Relaxed structures: YV4Fe8

One point defect at a time was put into YV4Fe8: Fe vacancy (site 1 of 2); Y-on-Fe antisite (site 1 of 2); Fe vacancy (site 2 of 2). The perfect cell has 26 atoms. Its lattice was held, and the atoms relaxed.

YV4Fe8 (I4/mmm), spin-polarized, relaxed in PBEsol:
{"group": "I4/mmm", "cell": {"a": 8.294, "c": 4.649}, "sites": [["Fe", "8f", 0.25, 0.25, 0.25], ["Fe", "8j", 0, 0.2245, 0.5], ["V", "8i", 0, 0.3555, 0], ["Y", "2a", 0, 0, 0]]}

YV4Fe8 (I4/mmm), spin-polarized, relaxed in r2SCAN (doubtful):
{"group": "I4/mmm", "cell": {"a": 8.617, "c": 4.746}, "sites": [["Fe", "8f", 0.25, 0.25, 0.25], ["Fe", "8j", 0, 0.2274, 0.5], ["V", "8i", 0, 0.3584, 0], ["Y", "2a", 0, 0, 0]]}

A neutral Fe vacancy (site 1 of 2) in YV4Fe8 (I4/mmm), 26-atom cell, spin-polarized, relaxed in PBEsol (doubtful):
25
Lattice="-4.1468 4.1468 2.3243 4.1468 4.1468 2.3243 4.1468 4.1468 -6.9729" pbc="T T T"
Fe 2.285 4.138 -4.662
Fe 4.21 6.008 -4.681
Fe 2.073 2.073 -3.486
Fe 2.088 6.222 -3.498
Fe 1.866 8.345 -2.357
V 1.193 4.141 -2.311
Y 4.147 4.147 -2.324
Fe -0.001 6.436 -2.334
V 4.168 7.091 -2.336
V 4.118 9.492 -2.349
Fe 2.073 6.22 -1.162
Fe 2.079 10.361 -1.237
Fe 2.068 2.08 -1.088
Y 0 0 0
V 0.028 2.948 0.025
Fe 2.281 4.095 0.033
V -0.022 5.349 0.012
Fe 4.148 6.005 0.009
V 2.954 8.3 -0.013
Fe -2.073 2.073 1.162
Fe 2.058 6.218 1.174
V 1.206 4.089 2.292
Fe 1.862 8.303 2.337
V -1.206 4.205 2.356
Fe -0.063 6.433 2.357

A neutral Fe vacancy (site 1 of 2) in YV4Fe8 (I4/mmm), 26-atom cell, spin-polarized, relaxed in r2SCAN (doubtful):
25
Lattice="-4.3086 4.3086 2.3732 4.3086 4.3086 2.3732 4.3086 4.3086 -7.1196" pbc="T T T"
Fe 2.374 4.312 -4.757
Fe 4.343 6.261 -4.795
Fe 2.154 2.154 -3.56
Fe 2.152 6.469 -3.555
V 1.224 4.294 -2.351
Y 4.309 4.309 -2.373
Fe 0.002 6.677 -2.38
V 4.323 7.377 -2.389
Fe 1.942 8.672 -2.433
V 4.311 9.837 -2.381
Fe 2.187 10.798 -1.287
Fe 2.154 6.463 -1.187
Fe 2.122 2.128 -1.086
Y 0 0 0
V -0.002 3.089 0.008
V -0.014 5.549 0.016
Fe 4.306 6.249 0.006
V 3.084 8.631 -0.022
Fe 2.366 4.254 0.06
Fe -2.154 2.154 1.187
Fe 2.156 6.457 1.181
V -1.236 4.323 2.382
V 1.236 4.294 2.364
Fe -0.034 6.665 2.422
Fe 1.934 8.614 2.384

A neutral Y-on-Fe antisite (site 1 of 2) in YV4Fe8 (I4/mmm), 26-atom cell, spin-polarized, relaxed in PBEsol:
26
Lattice="-4.1468 4.1468 2.3243 4.1468 4.1468 2.3243 4.1468 4.1468 -6.9729" pbc="T T T"
Fe 2.344 4.13 -4.632
Fe 4.048 5.959 -4.542
V 5.3 8.471 -4.515
Fe 2.073 2.073 -3.486
Fe 2.083 6.213 -3.454
Fe 6.193 6.212 -3.388
V 1.227 4.139 -2.324
Y 4.147 4.147 -2.324
Fe -0.005 6.47 -2.306
V 4.138 7.096 -2.286
Fe 1.844 8.186 -2.239
V 4.304 9.487 -2.156
Fe 2.073 6.22 -1.162
V -0.158 2.953 -0.168
Fe 2.303 4.254 -0.085
Y 0 0 0
V 0.009 5.344 -0.038
Fe 4.152 5.97 -0.018
V 2.92 8.302 -0.001
Fe -2.046 6.228 1.064
Fe 2.064 6.228 1.129
Fe -2.073 2.073 1.162
Y 2.073 2.073 1.162
V -1.153 3.97 2.19
Fe 0.099 6.481 2.218
Fe 1.803 8.311 2.308

A neutral Y-on-Fe antisite (site 1 of 2) in YV4Fe8 (I4/mmm), 26-atom cell, spin-polarized, relaxed in r2SCAN (doubtful):
26
Lattice="-4.3086 4.3086 2.3732 4.3086 4.3086 2.3732 4.3086 4.3086 -7.1196" pbc="T T T"
V 3.132 8.468 -4.824
Fe 2.367 4.297 -4.727
Fe 4.188 6.242 -4.687
Fe 2.154 2.154 -3.56
Fe 2.121 6.445 -3.527
Fe 6.445 6.473 -3.47
V 1.222 4.296 -2.354
Y 4.309 4.309 -2.373
Fe -0.012 6.661 -2.359
V 4.29 7.381 -2.362
Fe 1.921 8.511 -2.32
V 4.421 9.788 -2.261
Fe 2.154 6.463 -1.187
V -0.113 3.138 -0.112
Fe 2.387 4.415 -0.053
Y 0 0 0
V 0.018 5.544 -0.011
Fe 4.321 6.264 -0.015
V 3.086 8.63 -0.019
Fe -2.137 6.453 1.096
Fe -2.154 2.154 1.187
Y 2.154 2.154 1.187
Fe 2.188 6.481 1.154
Fe 0.12 6.684 2.313
Fe 1.941 8.629 2.353
V 1.177 4.458 2.451

A neutral Fe vacancy (site 2 of 2) in YV4Fe8 (I4/mmm), 26-atom cell, spin-polarized, relaxed in PBEsol (doubtful):
25
Lattice="-4.1468 4.1468 2.3243 4.1468 4.1468 2.3243 4.1468 4.1468 -6.9729" pbc="T T T"
V 2.933 8.264 -4.659
Fe 2.279 4.147 -4.649
Fe 4.153 5.958 -4.644
Fe 2.079 6.224 -3.482
V 1.172 4.171 -2.304
Fe 0.006 6.483 -2.329
V 4.145 7.105 -2.326
Fe 1.847 8.294 -2.324
V 4.145 9.482 -2.322
Y 4.109 4.16 -2.244
Fe 2.079 10.363 -1.167
Fe 2.074 2.095 -1.132
Fe -2.051 6.231 -1.146
Fe 2.062 6.215 -1.135
V 0.038 2.933 0.005
V 0.038 5.361 -0.005
Fe 4.168 6.078 -0.002
V 2.933 8.323 0.01
Fe -2.051 2.062 1.146
Fe 2.062 2.079 1.135
Fe 2.074 6.199 1.132
Y 4.109 4.133 2.244
V 1.172 4.122 2.304
Fe 0.021 6.362 2.327
Fe 1.878 8.294 2.324

A neutral Fe vacancy (site 2 of 2) in YV4Fe8 (I4/mmm), 26-atom cell, spin-polarized, relaxed in r2SCAN (doubtful):
25
Lattice="-4.3086 4.3086 2.3732 4.3086 4.3086 2.3732 4.3086 4.3086 -7.1196" pbc="T T T"
Fe 2.358 4.309 -4.746
Fe 4.314 6.242 -4.745
V 5.544 8.591 -4.744
Fe 2.169 6.477 -3.56
V 1.235 4.335 -2.376
Y 4.305 4.316 -2.353
Fe 0.006 6.684 -2.374
V 4.315 7.393 -2.37
Fe 1.952 8.617 -2.373
V 4.315 9.841 -2.376
Fe 2.13 2.228 -1.183
Fe 2.141 6.403 -1.177
Fe -2.144 6.465 -1.181
Fe 2.169 10.758 -1.187
V -0.019 3.068 0.001
V -0.019 5.549 -0.001
Fe 4.334 6.246 0.006
V 3.078 8.584 0.004
Fe -2.144 2.152 1.181
Fe 2.141 2.214 1.177
Fe 2.13 6.389 1.183
V -1.23 4.342 2.369
Fe 0.026 6.679 2.368
Fe 1.919 8.617 2.373
Y -0.004 8.61 4.727
